Relaxed structures from a DFT study of Sc(N(CH3)2) adsorbed on Al/Sc-terminated Al3Sc(111)

They can include metastable forms and reference structures, such as a clean host or a free molecule. Learned potentials proposed many of the starting structures, and made any amorphous part.

A slab (Al48C2H6NSc17), relaxed in rev-vdW-DF2 with the first 32 atoms held:
74
Lattice="11.5808 0 0 -5.7904 10.0292 0 0 0 25" pbc="T T F"
Sc 0 0 6
Al 2.895 0 6
Sc 5.79 0 6
Al 8.686 0 6
Al -1.448 2.507 6
Al 1.448 2.507 6
Al 4.343 2.507 6
Al 7.238 2.507 6
Sc -2.895 5.015 6
Al 0 5.015 6
Sc 2.895 5.015 6
Al 5.79 5.015 6
Al -4.343 7.522 6
Al -1.448 7.522 6
Al 1.448 7.522 6
Al 4.343 7.522 6
Al 1.448 0.836 8.364
Al 4.343 0.836 8.364
Al 7.238 0.836 8.364
Al 10.133 0.836 8.364
Sc 0 3.343 8.364
Al 2.895 3.343 8.364
Sc 5.79 3.343 8.364
Al 8.686 3.343 8.364
Al -1.448 5.85 8.364
Al 1.448 5.85 8.364
Al 4.343 5.85 8.364
Al 7.238 5.85 8.364
Sc -2.895 8.358 8.364
Al 0 8.358 8.364
Sc 2.895 8.358 8.364
Al 5.79 8.358 8.364
Sc 2.882 1.679 10.701
Sc 8.688 1.665 10.69
Al 4.335 4.164 10.748
Sc 0.007 6.687 10.69
Sc 5.784 6.69 10.725
Al -4.333 9.208 10.748
Al -0.011 1.71 10.795
Al 5.785 1.717 10.767
Al -1.451 4.181 10.837
Al 1.409 4.17 10.795
Al 7.251 4.173 10.783
Al -2.883 6.678 10.783
Al 2.886 6.718 10.782
Al -1.49 9.175 10.767
Al 1.472 9.179 10.756
Al 4.311 9.185 10.782
Sc 5.792 -0.001 13.041
Al 5.722 4.834 13.032
Al -4.221 7.672 13.032
Sc 2.897 5.022 13.104
Sc 5.785 10.025 13.104
Al 2.911 0.035 13.25
Al 7.231 2.448 13.176
Al 4.321 2.477 13.25
Al 1.443 7.538 13.234
Al -1.399 7.558 13.175
Al 4.269 7.565 13.25
Al 2.879 10.026 13.234
Al -1.452 2.53 13.255
Al 1.418 2.525 13.265
Al -0.022 5.007 13.256
Sc 8.579 5.077 13.405
Sc 6.192 6.455 15.17
N 8.034 5.391 15.57
H 7.08 3.516 15.849
H -2.396 7.152 15.848
C 7.335 4.427 16.407
C -3.059 6.478 16.406
H 6.352 4.835 16.821
H -3.902 7.129 16.819
H 7.911 4.163 17.311
H -2.545 6.11 17.311

A slab (Al48C2H6NSc17), relaxed in rev-vdW-DF2 with the first 32 atoms held:
74
Lattice="11.5808 0 0 -5.7904 10.0292 0 0 0 25" pbc="T T F"
Sc 0 0 6
Al 2.895 0 6
Sc 5.79 0 6
Al 8.686 0 6
Al -1.448 2.507 6
Al 1.448 2.507 6
Al 4.343 2.507 6
Al 7.238 2.507 6
Sc -2.895 5.015 6
Al 0 5.015 6
Sc 2.895 5.015 6
Al 5.79 5.015 6
Al -4.343 7.522 6
Al -1.448 7.522 6
Al 1.448 7.522 6
Al 4.343 7.522 6
Al 1.448 0.836 8.364
Al 4.343 0.836 8.364
Al 7.238 0.836 8.364
Al 10.133 0.836 8.364
Sc 0 3.343 8.364
Al 2.895 3.343 8.364
Sc 5.79 3.343 8.364
Al 8.686 3.343 8.364
Al -1.448 5.85 8.364
Al 1.448 5.85 8.364
Al 4.343 5.85 8.364
Al 7.238 5.85 8.364
Sc -2.895 8.358 8.364
Al 0 8.358 8.364
Sc 2.895 8.358 8.364
Al 5.79 8.358 8.364
Sc 2.897 1.665 10.69
Sc 8.672 1.679 10.701
Al -1.456 4.164 10.748
Sc -0.007 6.69 10.725
Sc 5.797 6.687 10.69
Al 1.457 9.208 10.748
Al -0.005 1.717 10.767
Al 5.779 1.71 10.795
Al 1.46 4.173 10.783
Al 4.339 4.181 10.837
Al 7.198 4.17 10.795
Al -2.904 6.718 10.782
Al 2.907 6.678 10.783
Al -4.319 9.18 10.756
Al -1.48 9.185 10.782
Al 4.3 9.175 10.767
Sc 0 0 13.042
Al -0.07 4.833 13.031
Al 1.57 7.673 13.032
Sc -2.895 5.022 13.104
Sc -0.006 10.025 13.104
Al 8.701 0.035 13.25
Al 1.44 2.448 13.176
Al 10.11 2.477 13.25
Al -4.349 7.538 13.233
Al -1.524 7.566 13.248
Al 4.39 7.558 13.176
Al -2.912 10.026 13.233
Al 4.338 2.531 13.256
Al 7.207 2.525 13.265
Al 5.768 5.007 13.256
Sc 2.787 5.077 13.406
Sc 0.396 6.457 15.168
N 2.237 5.392 15.571
H 1.286 3.515 15.848
H 3.388 7.152 15.851
C 1.536 4.427 16.406
C 2.722 6.479 16.408
H 0.549 4.832 16.814
H 1.879 7.132 16.817
H 2.107 4.168 17.315
H 3.231 6.112 17.317

A slab (Al48C2H6NSc17), relaxed in rev-vdW-DF2 with the first 32 atoms held:
74
Lattice="11.5808 0 0 -5.7904 10.0292 0 0 0 25" pbc="T T F"
Sc 0 0 6
Al 2.895 0 6
Sc 5.79 0 6
Al 8.686 0 6
Al -1.448 2.507 6
Al 1.448 2.507 6
Al 4.343 2.507 6
Al 7.238 2.507 6
Sc -2.895 5.015 6
Al 0 5.015 6
Sc 2.895 5.015 6
Al 5.79 5.015 6
Al -4.343 7.522 6
Al -1.448 7.522 6
Al 1.448 7.522 6
Al 4.343 7.522 6
Al 1.448 0.836 8.364
Al 4.343 0.836 8.364
Al 7.238 0.836 8.364
Al 10.133 0.836 8.364
Sc 0 3.343 8.364
Al 2.895 3.343 8.364
Sc 5.79 3.343 8.364
Al 8.686 3.343 8.364
Al -1.448 5.85 8.364
Al 1.448 5.85 8.364
Al 4.343 5.85 8.364
Al 7.238 5.85 8.364
Sc -2.895 8.358 8.364
Al 0 8.358 8.364
Sc 2.895 8.358 8.364
Al 5.79 8.358 8.364
Sc 2.89 1.674 10.708
Sc 8.679 1.668 10.739
Sc -0.022 6.685 10.682
Sc 5.807 6.687 10.686
Al 0.002 1.717 10.787
Al 5.778 1.716 10.789
Al -1.428 4.158 10.763
Al 1.444 4.176 10.816
Al 4.335 4.177 10.81
Al 7.208 4.158 10.767
Al -2.897 6.724 10.766
Al 2.895 6.678 10.765
Al -4.319 9.193 10.764
Al -1.483 9.189 10.768
Al 1.46 9.192 10.757
Al 4.319 9.187 10.763
Al 1.327 7.523 13.03
Sc 0.001 0.006 13.082
Sc 5.789 0.004 13.086
Sc 8.682 5.012 13.054
Al 4.476 7.511 13.077
Al 4.347 2.525 13.248
Al -0.05 4.976 13.162
Al 5.828 4.977 13.16
Al -4.301 7.547 13.221
Al -1.489 7.532 13.234
Al -1.43 2.516 13.26
Al 1.442 2.521 13.275
Al 7.214 2.517 13.272
Al -2.904 10.02 13.251
Al 2.892 10.027 13.269
Sc 2.888 5.107 13.367
Sc 2.847 7.684 15.259
N 2.875 5.631 15.67
H 4.865 4.96 15.92
H 0.937 6.468 16.017
H 1 4.734 16.25
C 3.889 4.878 16.42
C 1.602 5.65 16.399
H 3.634 3.804 16.486
H 3.995 5.257 17.458
H 1.746 5.795 17.49

A slab (Al48C2H6NSc17), relaxed in rev-vdW-DF2 with the first 32 atoms held:
74
Lattice="11.5808 0 0 -5.7904 10.0292 0 0 0 25" pbc="T T F"
Sc 0 0 6
Al 2.895 0 6
Sc 5.79 0 6
Al 8.686 0 6
Al -1.448 2.507 6
Al 1.448 2.507 6
Al 4.343 2.507 6
Al 7.238 2.507 6
Sc -2.895 5.015 6
Al 0 5.015 6
Sc 2.895 5.015 6
Al 5.79 5.015 6
Al -4.343 7.522 6
Al -1.448 7.522 6
Al 1.448 7.522 6
Al 4.343 7.522 6
Al 1.448 0.836 8.364
Al 4.343 0.836 8.364
Al 7.238 0.836 8.364
Al 10.133 0.836 8.364
Sc 0 3.343 8.364
Al 2.895 3.343 8.364
Sc 5.79 3.343 8.364
Al 8.686 3.343 8.364
Al -1.448 5.85 8.364
Al 1.448 5.85 8.364
Al 4.343 5.85 8.364
Al 7.238 5.85 8.364
Sc -2.895 8.358 8.364
Al 0 8.358 8.364
Sc 2.895 8.358 8.364
Al 5.79 8.358 8.364
Sc 2.897 1.666 10.695
Sc 8.673 1.679 10.702
Al -1.457 4.164 10.742
Sc -0.004 6.691 10.723
Sc 5.796 6.687 10.693
Al -0.004 1.717 10.768
Al 5.779 1.711 10.795
Al 1.461 4.173 10.776
Al 4.34 4.179 10.831
Al 7.199 4.17 10.792
Al -2.903 6.719 10.781
Al 2.905 6.683 10.782
Al -4.316 9.179 10.758
Al -1.477 9.185 10.783
Al 1.459 9.207 10.75
Al 4.303 9.177 10.764
Al -0.066 4.837 13.02
Al 1.568 7.671 13.049
Sc -5.785 10.028 13.041
Sc -2.892 5.02 13.099
Sc -0.005 10.027 13.104
Al 1.439 2.451 13.187
Al 10.115 2.476 13.249
Al 5.773 5 13.24
Al -4.341 7.537 13.242
Al 4.385 7.566 13.173
Al -2.907 10.02 13.239
Al 8.703 0.033 13.251
Al 4.339 2.533 13.264
Al 7.212 2.524 13.265
Al -1.498 7.552 13.256
Sc 2.791 5.074 13.373
Sc 0.48 6.379 15.186
N 2.282 5.379 15.636
H 3.777 6.854 15.904
H 0.617 4.084 15.988
H 2.17 3.332 16.308
C 1.638 4.297 16.393
C 3.388 5.959 16.412
H 4.225 5.245 16.525
H 3.063 6.25 17.432
H 1.543 4.541 17.471
